Relaxed surfaces of LuYLi2Te4 (P2/m)

Miller indices refer to the conventional cell with roughly a = 14.2 Å, b = 4.3 Å, c = 7.4 Å, beta = 100.4°. A slab's termination, or an adsorbate's site, needn't be the most stable one. Unless it was free, the lattice is the bulk crystal's, which may come from another functional.

A (31-1) slab (16 Li, 8 Lu, 32 Te and 8 Y atoms), relaxed in r2SCAN+rVV10 with the first 32 atoms held:
64
Lattice="8.5664 0 0 -0.2044 17.0956 0 0 0 24.7172" pbc="T T F"
Li 8.314 12.926 10.694
Lu 0 0 10.837
Li 4.283 0 10.837
Y 4.145 4.263 10.783
Te 2.025 6.426 10.798
Te 6.327 6.418 10.817
Li -0.102 8.548 10.837
Lu 4.181 8.548 10.837
Te 1.929 14.954 10.817
Te 6.272 15.004 10.823
Te 2.09 2.091 10.85
Te 6.433 2.142 10.857
Te 2.035 10.677 10.857
Te 6.337 10.67 10.875
Y 4.217 12.833 10.891
Li 0.048 4.17 10.98
Li 6.153 15.066 13.737
Y 1.984 6.403 13.826
Te 8.43 8.566 13.842
Te 4.315 0.049 13.867
Li 2.122 2.14 13.88
Lu 6.405 2.14 13.88
Te 8.495 4.231 13.894
Te 4.271 4.282 13.901
Te 4.166 8.559 13.86
Lu 2.02 10.688 13.88
Li 6.303 10.688 13.88
Te -0.127 12.817 13.9
Te 4.175 12.81 13.919
Y 2.056 14.973 13.934
Te 8.334 17.094 13.86
Li 6.453 6.31 14.024
Te 8.393 4.266 7.469
Te 4.045 17.05 7.507
Te -0.145 12.912 7.569
Te 4.241 4.287 7.74
Te 8.456 8.545 7.655
Te 4.247 8.521 7.775
Te 4.071 12.801 7.793
Te -0.175 17.074 7.833
Y 6.363 2.105 7.856
Li 1.813 6.357 7.888
Lu 6.417 6.417 7.941
Y 6.399 10.694 7.916
Lu 1.996 14.953 7.913
Li 2.153 2.012 8.02
Li 1.822 10.823 7.968
Li 6.181 14.965 7.994
Li 4.253 0.128 16.697
Li 0.02 4.271 16.724
Li 4.379 8.413 16.75
Lu 4.205 4.283 16.805
Y 8.368 8.542 16.802
Lu 8.35 12.819 16.777
Li 4.388 12.878 16.829
Y 0.042 0.035 16.861
Te 6.375 2.161 16.884
Te 2.13 6.435 16.924
Te 1.954 10.715 16.943
Te 1.959 14.949 16.977
Te 6.346 6.324 17.148
Te 6.311 10.691 17.062
Te 2.156 2.185 17.211
Te 6.374 14.97 17.248

A (001) slab (16 Li, 8 Lu, 32 Te and 8 Y atoms), relaxed in r2SCAN+rVV10:
64
Lattice="8.6057 0 0 0 14.2321 0 0 0 29.8566" pbc="T T F"
Li 2.135 1.407 8.092
Li 0.014 8.186 8.263
Te 4.36 2.702 8.542
Te 6.449 9.825 8.522
Te 2.153 9.858 8.529
Te 8.564 2.766 8.573
Li 2.206 4.16 9.504
Li 6.415 4.219 9.503
Y 4.327 11.577 9.685
Y 8.581 11.59 9.717
Te 2.156 13.699 10.215
Te 6.448 13.689 10.245
Te 4.304 6.52 10.406
Te 8.604 6.517 10.395
Lu 4.317 1.472 11.11
Lu 8.591 1.47 11.115
Lu 2.18 8.397 11.26
Lu 6.425 8.391 11.267
Te 6.456 3.29 12.245
Te 2.15 3.275 12.256
Te 0.003 10.318 12.304
Te 4.299 10.346 12.293
Li 6.469 12.682 13.14
Li 2.136 12.65 13.246
Y 0.008 5.258 13.285
Y 4.295 5.277 13.252
Te 0.005 0.14 13.89
Te 4.297 0.133 13.882
Te 6.461 7.259 14.05
Te 2.145 7.264 14.05
Li 2.153 2.069 14.932
Li 6.455 2.061 14.924
Li 0 9.18 14.929
Li 4.303 9.181 14.928
Te 2.158 11.102 15.807
Te 6.448 11.098 15.806
Te 4.308 3.989 15.966
Te 8.6 3.997 15.974
Li 6.438 5.712 16.611
Y 4.311 13.103 16.572
Y 8.598 13.085 16.604
Li 2.167 5.68 16.717
Te 2.153 0.84 17.611
Te 6.453 0.854 17.601
Te 4.306 8.044 17.553
Te 8.602 8.015 17.564
Lu 2.122 9.97 18.59
Lu 6.483 9.965 18.596
Lu 0.014 2.657 18.747
Lu 4.288 2.66 18.742
Te 0.001 11.842 19.451
Te 4.301 11.844 19.462
Te 2.145 4.672 19.611
Te 6.459 4.663 19.642
Y 4.278 6.772 20.139
Y 0.024 6.785 20.171
Li 2.112 14.143 20.353
Li 6.509 14.201 20.353
Te 0.057 1.428 21.315
Te 4.261 1.363 21.283
Te 2.147 8.536 21.335
Te 6.456 8.503 21.328
Li 4.316 10.175 21.593
Li 6.438 2.723 21.765

A (101) slab (8 Li, 4 Lu, 16 Te and 4 Y atoms), relaxed in r2SCAN+rVV10 with the first 16 atoms held:
32
Lattice="4.3029 0 0 0 17.2221 0 0 0 24.442" pbc="T T F"
Te 0 -0.001 10.717
Li 2.151 2.382 10.721
Te 0 4.351 10.675
Li 2.151 6.485 10.726
Li 2.151 10.588 10.731
Te 0 12.972 10.736
Lu 2.151 15.096 10.726
Te 0 8.619 10.777
Li 0 0.036 13.734
Te 2.151 2.134 13.716
Y 0 4.265 13.665
Lu 0 8.647 13.734
Te 2.151 10.771 13.707
Te 2.151 6.523 13.761
Y 0 13.029 13.803
Te 2.151 15.16 13.751
Te 2.151 2.264 7.315
Te 2.151 6.39 7.311
Te 2.151 10.682 7.434
Te 2.151 15.164 7.585
Y 0 0.016 7.828
Lu 0 4.34 7.879
Y 0 8.674 7.922
Li 0 12.601 7.984
Lu 2.151 2.084 16.635
Te 0 8.692 16.622
Te 0 4.232 16.71
Li 2.151 6.933 16.665
Li 2.151 10.818 16.654
Te 0 12.968 16.729
Li 2.151 14.908 16.744
Te 0 0.087 16.846

A (10-1) slab (8 Li, 4 Lu, 16 Te and 4 Y atoms), relaxed in r2SCAN+rVV10 with the first 16 atoms held:
32
Lattice="4.3029 0 0 0 14.773 0 0 0 30.8754" pbc="T T F"
Y 0 7.51 12.768
Lu 2.151 3.804 12.87
Li 2.151 11.191 12.87
Y 0 0.099 12.972
Te 0 5.045 14.595
Te 0 12.388 14.637
Te 2.151 1.378 14.677
Te 2.151 8.742 14.662
Li 2.151 13.568 16.214
Li 0 2.61 16.376
Lu 0 9.997 16.376
Li 2.151 6.425 16.538
Te 2.151 3.843 18.074
Te 0 7.606 18.115
Te 2.151 11.252 18.09
Te 0 0.176 18.157
Te 2.151 11.501 7.67
Lu 0 12.298 9.432
Li 2.151 9.49 9.525
Li 0 4.923 10.033
Te 2.151 6.306 10.963
Te 2.151 13.759 11.067
Te 0 2.579 11.164
Te 0 9.989 11.178
Y 0 5.04 19.602
Lu 2.151 1.389 19.989
Li 2.151 9.157 19.96
Y 0 12.486 20.072
Te 0 2.877 21.562
Te 0 9.907 21.645
Te 2.151 13.782 21.754
Li 2.151 11.144 22.65
